Relaxed structures: amorphous Hf59Si23Y18 oxynitride with 24% N

A learned potential made each cell by melting and quenching, and DFT then relaxed it at 0 K.

A cell of the glass, with its volume free (Hf22N15O48Si8Y7), relaxed in r2SCAN+rVV10:
100
Lattice="10.8176 0 0 0 10.8176 0 0 0 10.8176" pbc="T T T"
Y 4.569 5.23 0.15
O 3.13 0.425 0.164
O 3.752 3.065 0.17
O 4.914 9.447 0.331
Hf 8.938 0.187 0.61
Hf 5.477 0.573 0.746
Hf 1.666 3.882 0.843
O 7.95 4.596 0.936
O 0.008 4.841 1.112
O 8.113 7.788 1.138
N 2.001 8.934 1.071
O 9.042 2.14 1.32
Hf 6.143 8.196 1.312
O 6.046 2.505 1.418
O 10.791 7.346 1.544
O 7.132 10.251 1.635
Hf 9.222 5.975 1.71
O 1.309 1.816 1.816
O 5.319 6.383 1.924
Hf 2.331 0.098 2.004
O 10.039 10.598 2.25
N 3.077 4.309 2.381
N 4.256 0.754 2.603
Hf 4.413 2.847 2.744
Y 7.724 3.196 2.778
Hf 1.372 7.951 2.866
Hf 10.346 1.691 3.109
O 3.115 7.016 3.165
O 9.25 4.662 3.323
Si 4.749 6.992 3.377
N 5.547 8.484 3.359
Y 8.556 9.335 3.419
O 8.802 7.149 3.545
N 2.331 9.716 3.796
O 5.962 3.716 3.903
O 0.981 6.135 3.986
N 8.628 1.664 4.147
O 0.597 3.186 4.159
Hf 2.746 5.089 4.249
O 10.754 8.851 4.215
Y 4.533 10.128 4.437
N 4.666 5.854 4.621
O 0.481 0.666 4.672
O 3.578 3.033 4.733
Si 0.985 9.95 4.817
Hf 10.49 4.845 4.86
Si 5.989 4.926 5.075
O 7.368 5.79 5.155
Si 8.475 7.008 5.165
N 7.964 8.579 5.558
O 3.159 0.668 6.019
Y 1.525 2.303 5.983
N 9.882 6.513 6.108
O 1.591 4.572 6.17
Hf 4.688 2.452 6.347
Y 8.748 1.937 6.367
O 5.887 0.807 6.542
O 9.488 3.977 6.472
N 5.92 4.063 6.529
N 1.207 9.579 6.496
O 3.912 9.175 6.628
O 2.597 6.913 7.018
O 5.373 7.004 7.042
Si 2.705 10.255 6.98
Hf 0.621 7.574 7.084
Si 8.252 9.106 7.093
O 8.634 10.704 7.24
Si 4 7.69 7.437
N 0.004 1.714 7.558
N 3.302 2.914 7.695
O 9.588 8.419 7.829
Hf 9.503 5.27 7.999
Hf 6 5.391 8.062
O 7.832 6.265 8.212
O 7.58 2.208 8.295
Hf 2.335 4.772 8.312
O 7.104 9.116 8.304
Hf 6.692 0.457 8.376
O 0.544 5.939 8.397
Y 10.635 10.358 8.514
O 2.504 10.73 8.542
O 4.143 5.375 8.75
O 3.922 8.114 8.975
Si 10.739 2.41 9.098
O 1.121 8.43 9.132
O 9.533 3.604 9.316
O 5.038 0.9 9.423
Hf 3.165 1.901 9.487
N 1.381 3.095 9.633
O 6.272 4.185 9.712
Hf 8.086 7.75 9.774
O 10.273 1.117 10.062
O 9.57 6.43 10.118
O 9.15 9.516 10.127
Hf 3.003 9.34 10.188
O 6.247 7.096 10.32
O 7.287 0.98 10.436
Hf 7.757 3.078 10.359
N 2.289 5.596 10.519
Hf 0.754 6.906 10.525

A cell of the glass, with its volume free (Hf21N15O48Si9Y7), relaxed in r2SCAN+rVV10:
100
Lattice="10.8915 0 0 0 10.8915 0 0 0 10.8915" pbc="T T T"
O 9.627 3.952 0.191
Hf 0.55 7.463 0.271
Hf 4.94 2.014 0.397
Hf 7.536 7.479 0.606
O 5.551 6.241 0.8
N 2.575 6.957 0.871
O 9.48 8.249 0.98
Hf 2.973 9.028 1.055
O 2.104 0 1.182
Hf 7.899 3.645 1.173
Si 0.713 0.778 1.345
Hf 0.483 3.931 1.326
Hf 3.702 5.484 1.431
O 0.029 5.949 1.529
N 5.842 0.635 1.563
O 8.478 1.788 1.729
O 6.923 8.945 1.742
O 7.976 5.799 1.792
O 1 8.681 1.846
O 10.295 0.028 2.246
O 4.131 2.526 2.228
N 0.763 2.106 2.357
Si 5.907 10.05 2.372
N 4.397 9.261 2.534
O 6.44 3.732 2.593
O 2.049 4.523 2.647
Hf 10.248 9.015 2.833
O 9.677 3.813 2.877
Hf 9.563 5.776 3.117
Hf 5.927 1.873 3.306
O 4.159 5.775 3.329
Hf 9.747 1.841 3.446
Y 6.309 5.813 3.62
O 8.785 7.813 3.602
Y 2.528 2.581 3.785
O 6.486 10.563 3.839
Si 4.192 8.639 4.104
Hf 2.219 6.017 4.159
O 7.667 2.303 4.341
O 0.195 6.412 4.344
N 2.652 7.972 4.314
O 5.595 7.811 4.502
N 10.847 9.088 4.838
O 4.711 2.023 4.895
N 8.594 5.56 4.921
O 0.479 2.238 5.03
N 9.209 0.624 5.176
N 4.109 9.83 5.363
O 6.012 4.886 5.526
Hf 9.52 7.393 5.519
Y 6.609 9.293 5.744
Si 7.876 1.514 5.76
N 2.714 4.954 5.803
Si 10.102 10.267 5.844
Hf 2.064 9.206 5.873
O 2.671 1.622 6.104
O 6.697 0.541 6.366
Si 1.05 1.53 6.4
Y 4.534 3.654 6.46
Hf 7.674 5.047 6.622
O 8.914 9.315 6.612
N 0.615 10.764 6.647
Hf 4.353 0.49 6.66
O 7.939 2.777 6.848
O 7.81 7.163 6.935
O 10.521 7.164 7.248
O 2.356 7.759 7.218
Hf 2.535 5.748 7.632
O 5.086 1.992 7.769
O 2.921 10.304 7.764
O 0.79 2.091 7.894
O 5.437 9.646 7.988
O 6.223 4.365 8.081
O 9.298 4.853 8.062
O 3.207 3.961 8.365
Si 10.355 6.034 8.377
O 0.871 5.342 8.647
Hf 8.721 8.38 8.578
Hf 6.85 2.373 8.684
O 4.17 6.546 8.752
Hf 3.477 8.588 8.782
Y 0.998 10.764 9.032
Y 10.357 3.117 9.225
O 9.939 9.789 9.188
O 8.645 1.672 9.298
Si 5.936 9.955 9.554
O 7.264 6.528 9.711
O 9.94 6.976 9.651
O 6.131 0.681 9.791
Si 2.848 3.307 9.828
Hf 5.666 5.36 9.771
N 7.399 9.199 9.907
O 3.389 1.772 10.014
N 1.867 8.795 9.971
O 4.608 9.371 10.4
N 6.497 3.355 10.54
N 1.371 3.542 10.511
O 4.005 4.157 10.743
Y 8.67 0.144 10.825
O 10.87 0.929 10.777

A cell of the glass, with its volume free (Hf23N16O49Si9Y6), relaxed in r2SCAN+rVV10:
103
Lattice="11.0403 0 0 0 11.0403 0 0 0 11.0403" pbc="T T T"
O 3.46 0.326 0.241
Hf 4.773 4.749 0.187
Hf 10.482 9.224 0.338
Si 7.056 2.053 0.425
N 5.539 2.817 0.437
Si 1.057 6.281 0.405
O 3.018 3.58 0.557
Y 9.68 4.671 0.588
O 2.596 6.672 0.572
O 5.312 6.612 0.723
Hf 3.926 2.028 1.432
Hf 11.025 1.519 1.455
O 8.366 6.239 1.471
O 6.944 8.718 1.655
N 4.32 9.128 1.736
O 0.74 9.909 1.825
O 10.225 3.148 1.938
O 0.549 5.671 1.892
O 7.397 1.782 2.018
O 9.426 9.35 2.039
Hf 2.684 10.37 1.95
O 1.904 1.487 2.147
Hf 3.85 7.047 2.164
O 4.156 5.079 2.538
Si 5.723 8.96 2.728
O 4.141 0.476 2.813
Hf 8.431 7.699 2.785
O 4.722 2.78 3.269
Si 0.709 6.537 3.257
O 10.731 0.802 3.374
N 2.169 7.36 3.406
O 10.483 7.612 3.366
O 5.427 7.555 3.492
Hf 10.719 9.895 3.745
Y 6.817 2.514 3.919
Si 4.033 4.146 3.889
O 6.137 10.097 3.871
O 2.184 10.313 4.049
Y 1.526 1.748 4.448
O 0.203 5.648 4.543
N 2.562 3.88 4.618
N 8.21 6.803 4.631
O 8.861 9.666 4.596
Hf 4.232 10.949 4.74
O 5.35 4.588 4.887
O 8.385 1.473 5.192
Hf 2.378 8.287 5.239
O 5.805 1.058 5.488
Hf 7.431 10.715 5.466
Hf 10.04 7.038 5.608
N 0.34 8.674 5.589
O 0.194 2.941 5.821
N 4.1 9.232 5.768
O 10.996 0.09 5.924
O 3.188 1.222 5.887
Hf 1.297 4.697 6.038
O 2.392 6.523 6.225
Hf 7.083 7.001 6.241
Si 5.367 4.939 6.526
Hf 9.882 1.731 6.575
O 6.805 9.066 6.616
O 6.994 4.839 6.892
Si 0.348 9.818 6.892
N 5.058 6.553 7.039
O 10.747 5.848 7.083
O 4.421 3.835 7.179
Hf 4.316 1.843 7.43
N 8.696 7.354 7.379
Hf 4.892 9.035 7.604
N 1.819 9.888 7.721
N 8.026 0.215 7.835
O 1.88 4.549 7.949
O 9.073 2.877 8.022
O 10.29 9.314 8.023
Hf 3.224 6.281 8.126
O 10.761 1.037 8.312
O 6.285 2.347 8.318
Hf 8.225 9.165 8.312
N 5.099 11.023 8.337
Si 6.583 0.757 8.705
O 1.325 7.269 8.682
O 2.889 2.038 8.775
Hf 7.628 4.064 8.825
Hf 10.284 6.871 8.859
N 3.653 8.229 9.031
Si 2.031 8.733 8.973
O 6.424 8.669 9.283
Y 1.482 0.493 9.449
Hf 9.151 1.321 9.543
O 3.646 5.011 9.62
O 8.919 5.531 9.566
Hf 2.051 3.654 9.788
O 6.333 5.105 9.932
O 8.914 8.525 10.081
O 1.412 9.476 10.326
N 7.045 0.606 10.382
O 0.674 4.992 10.471
O 0.791 2.252 10.643
N 8.31 2.94 10.608
Y 7.184 7.007 10.737
Y 5.207 9.968 10.7
O 10.2 0.259 10.943
N 10.862 7.281 10.969

A cell of the glass, with its volume free (Hf22N15O48Si8Y7), relaxed in r2SCAN+rVV10:
100
Lattice="10.8808 0 0 0 10.8808 0 0 0 10.8808" pbc="T T T"
O 0.089 3.936 0.024
Si 5.268 9.886 0.007
O 3.235 3.166 0.334
O 2.448 5.641 0.256
O 10.275 6.572 0.396
Y 8.711 9.807 0.611
O 10.577 0.234 0.684
O 7.399 6.076 0.657
N 3.905 9.294 0.665
O 5.645 0.343 0.912
Hf 7.218 1.989 1.082
Y 1.916 10.385 1.232
Hf 1.617 3.993 1.495
O 1.697 8.114 1.594
N 8.381 3.678 1.749
O 5.19 4.574 2.049
O 8.211 0.534 2.097
Hf 0.109 7.115 2.143
O 9.336 8.548 2.288
Si 4.941 0.486 2.42
Hf 7.058 5.299 2.467
N 3.332 0.542 2.698
O 5.702 1.951 2.659
N 0.393 2.437 2.683
N 0.642 5.234 2.704
Hf 10.132 0.731 2.797
O 2.861 3.355 3.035
O 8.963 5.911 3.17
O 5.553 10.076 3.248
Hf 9.994 4.062 3.279
O 0.884 10.553 3.283
N 6.537 7.175 3.413
Hf 2.088 1.567 3.814
Hf 4.684 3.482 3.815
Si 6.063 8.714 3.934
Hf 8.771 7.69 4.08
O 10.761 7.641 4.246
N 6.644 4.437 4.479
O 7.525 9.291 4.497
N 9.445 0.76 4.735
O 4.063 5.341 4.703
Y 1.305 9.03 5.086
O 10.082 3.908 5.241
O 5.166 8.249 5.223
N 6.361 1.842 5.288
O 3.57 2.245 5.269
Hf 6.029 6.25 5.327
Hf 7.607 0.247 5.353
O 1.368 0.848 5.626
O 2.587 7.465 5.715
Si 6.745 3.386 5.835
O 7.946 6.788 5.839
Si 3.173 5.989 5.964
Hf 10.445 0.402 6.51
O 2.167 4.904 6.639
Hf 4.9 1.23 6.744
N 10.652 9.131 6.737
O 6.028 10.337 6.695
Si 9.749 3.606 6.798
Y 1.868 2.695 6.899
O 8.066 3.584 6.871
N 5.505 3.634 6.994
N 4.562 6.311 7.025
O 3.533 10.328 6.951
O 8.465 0.122 7.18
Hf 4.715 8.625 7.233
N 10.445 2.241 7.424
Y 9.503 6.83 7.432
O 10.336 4.861 7.663
Si 4.803 4.865 7.964
O 6.336 1.438 8.208
O 3.485 1.679 8.241
O 6.492 8.319 8.225
O 0.867 0.126 8.404
Hf 7.186 10.43 8.633
O 0.479 7.155 8.689
O 3.424 8.362 8.779
Hf 0.061 9.114 8.765
Hf 6.906 3.229 8.86
Hf 2.874 10.478 8.937
N 3.592 4.2 8.983
O 1.457 2.892 9.102
N 6.028 5.142 9.133
Y 1.336 5.192 9.09
O 8.495 6.278 9.248
O 9.026 9.349 9.305
O 5.088 10.392 9.324
Si 2.984 2.548 9.674
O 8.719 3.377 9.654
Y 10.472 1.901 9.776
Hf 6.688 6.999 9.821
O 1.589 9.278 10.128
O 7.884 0.792 10.278
O 2.647 0.99 10.396
O 6.007 3.041 10.681
O 4.799 6.764 10.735
Hf 4.619 4.716 10.847
Hf 2.954 7.723 10.786
O 6.676 9.021 10.782
Hf 9.124 5.02 10.869

A cell of the glass, with its volume free (Hf22N15O48Si8Y7), relaxed in r2SCAN+rVV10:
100
Lattice="10.925 0 0 0 10.925 0 0 0 10.925" pbc="T T T"
Hf 6.971 5.382 0.027
N 6.058 9.868 0.004
N 2.715 3.969 0.093
N 8.848 6.082 0.07
O 9.729 0.866 0.217
Hf 5.211 8.016 0.35
O 9.31 8.696 0.486
Hf 4.312 2.702 0.561
O 3.504 6.749 0.551
N 8.062 3.562 0.661
Hf 10.124 4.612 0.732
Y 1.51 7.63 1.028
Si 3.345 5.214 1.144
N 5.049 4.694 1.318
O 6.747 7.003 1.253
O 6.171 1.863 1.385
O 0.344 2.858 1.372
O 8.029 10.695 1.682
Hf 8.91 7.279 1.841
Si 9.489 0.568 1.85
Hf 6.01 10.789 1.902
Si 7.457 2.73 2.001
O 4.08 0.169 2.377
O 2.263 9.181 2.371
N 2.234 5.366 2.485
O 10.868 7.436 2.457
N 5.103 8.744 2.534
O 8.88 1.972 2.578
O 3.763 2.818 2.759
Hf 1.631 3.058 2.81
N 9.592 5.284 2.77
Si 3.689 9.587 3.023
N 10.224 10.554 2.996
O 7.747 8.196 3.292
Hf 5.308 4.547 3.389
N 1.682 1.131 3.499
N 7.077 3.502 3.477
O 6.587 0.624 3.73
Si 6.15 7.965 3.705
Hf 0.726 5.965 3.753
Hf 1.061 10.179 3.928
Hf 9.27 3.777 4.042
O 5.728 6.413 3.954
O 0.385 3.852 4.136
Hf 3.611 1.215 4.219
Y 8.311 10.235 4.24
N 3.294 9.963 4.61
O 0.754 7.686 4.918
O 6.188 8.947 5.034
O 4.894 3.453 5.053
Hf 6.397 2.043 5.333
O 8.412 1.421 5.527
O 1.969 5.485 5.496
O 5.026 0.692 5.7
O 2.722 2.182 5.754
O 8.922 4.541 5.798
O 0.581 10.506 5.899
O 9.109 9.148 5.957
O 10.84 2.18 6.402
Hf 4.494 9.593 6.354
Y 3.251 4.095 6.609
Hf 1.321 7.025 6.706
Si 9.429 1.562 6.817
Si 10.365 9.737 6.835
O 5.294 7.575 6.925
Hf 1.611 1.355 7.175
O 2.904 8.24 7.18
Y 7.383 8.272 7.17
O 6.154 2.516 7.312
O 9.629 0.127 7.558
O 6.009 10.017 7.645
Hf 9.224 4.739 7.733
N 0.267 8.59 7.732
O 3.329 10.81 7.682
O 8.766 2.608 7.852
O 4.994 4.834 7.931
O 0.089 5.681 7.887
O 8.454 6.498 7.933
O 2.593 5.855 8.158
N 2.03 2.948 8.343
Si 5.953 3.637 8.443
Hf 4.317 6.9 8.42
Hf 2.006 9.423 8.744
O 1.077 0.292 8.893
O 8.414 8.978 8.94
Y 5.218 0.426 9.11
O 7.385 4.232 9.06
Hf 1.37 4.647 9.306
Y 9.984 7.544 9.511
O 7.452 0.884 9.605
O 3.846 8.556 9.618
O 5.334 2.828 9.721
N 10.425 3.574 9.757
O 5.811 6.685 9.8
Hf 8.667 2.438 9.921
O 0.994 8.707 10.262
Y 1.277 1.791 10.427
Hf 8.094 10.102 10.487
O 3.417 1.121 10.694
O 0.583 5.908 10.786

A cell of the glass, with its volume free (Hf21N15O48Si9Y7), relaxed in r2SCAN+rVV10:
100
Lattice="10.8305 0 0 0 10.8305 0 0 0 10.8305" pbc="T T T"
N 7.707 2.739 0.007
N 10.033 8.46 0.244
Hf 2.848 6.793 0.265
O 7.372 8.347 0.389
O 6.807 10.79 0.351
Y 5.415 1.614 0.544
Hf 2.962 10.228 0.456
Hf 8.644 10.075 0.696
O 2.18 1.36 0.759
O 7.595 5.87 0.911
Hf 0.158 1.638 0.968
O 1.78 5.305 1.014
N 2.375 8.489 1.398
O 4.329 3.536 1.452
Hf 5.995 7.145 1.534
Si 8.026 2.601 1.68
O 4.163 0.227 1.847
N 9.098 1.289 1.823
N 4.16 6.256 2.093
O 0.43 10.717 2.197
O 9.868 6.273 2.283
O 6.661 2.08 2.442
Si 8.371 5.641 2.373
Y 0.125 8.459 2.351
O 8.489 3.986 2.492
O 8.752 9.303 2.643
Si 4.16 4.629 2.661
O 0.714 2.645 2.778
N 5.516 8.624 2.82
Y 0.916 5.327 3.094
Y 2.552 0.987 3.19
Hf 3.502 8.143 3.181
N 7.3 6.525 3.371
O 2.822 4.278 3.546
Hf 9.625 0.262 3.575
O 5.215 4.402 3.941
O 1.268 7.376 3.859
O 4.239 1.888 4.11
Hf 7.071 8.765 4.065
O 2.601 9.796 4.065
Hf 6.056 1.184 4.199
Si 0.474 2.788 4.426
O 7.827 10.795 4.389
O 9.992 1.871 4.758
O 10.809 4.258 4.823
N 10.663 9.816 4.849
O 1.834 2.233 5.098
Hf 6.467 5.588 5.131
N 3.443 7.473 5.19
N 5.661 10.122 5.182
Hf 3.732 3.425 5.378
Hf 1.563 8.878 5.566
O 6.385 7.478 5.791
N 6.743 2.001 5.91
O 2.681 4.89 6.248
N 8.148 5.354 6.195
O 8.504 8.944 6.219
Y 8.895 3.166 6.278
Hf 4.647 8.821 6.338
Si 9.844 9.999 6.346
Si 2.937 6.433 6.425
O 5.311 4.437 6.579
Hf 7.065 10.814 6.678
O 2.957 9.809 6.83
O 4.086 2.057 6.859
O 1.432 7.033 6.926
N 9.067 0.512 7.04
Hf 8.257 7.117 7.157
O 0.244 9.505 7.31
O 4.048 6.953 7.545
Hf 5.696 2.827 7.837
O 5.932 9.343 7.791
O 10.148 2.646 8.144
Y 3.052 0.796 8.303
O 7.794 3.1 8.271
Si 0.632 6.585 8.363
N 9.92 7.301 8.428
O 6.642 0.911 8.458
O 0.699 4.975 8.519
O 1.894 2.63 8.715
O 7.148 7.149 8.837
Hf 8.673 1.195 8.938
Si 0.486 3.4 8.919
Hf 5.168 6.245 9.032
O 8.367 9.866 9.333
O 6.206 4.535 9.352
Hf 0.029 9.253 9.397
O 4.474 2.382 9.49
O 1.455 7.417 9.524
Si 7.723 3.983 9.707
O 8.903 5.062 9.71
O 1.724 10.272 9.659
O 3.572 5.35 9.769
Hf 6.169 9.389 9.8
O 4.423 10.513 9.938
O 10.117 0.424 10.297
Hf 8.719 7.009 10.303
N 4.91 7.659 10.482
O 0.312 3.238 10.56
Y 2.771 3.539 10.664
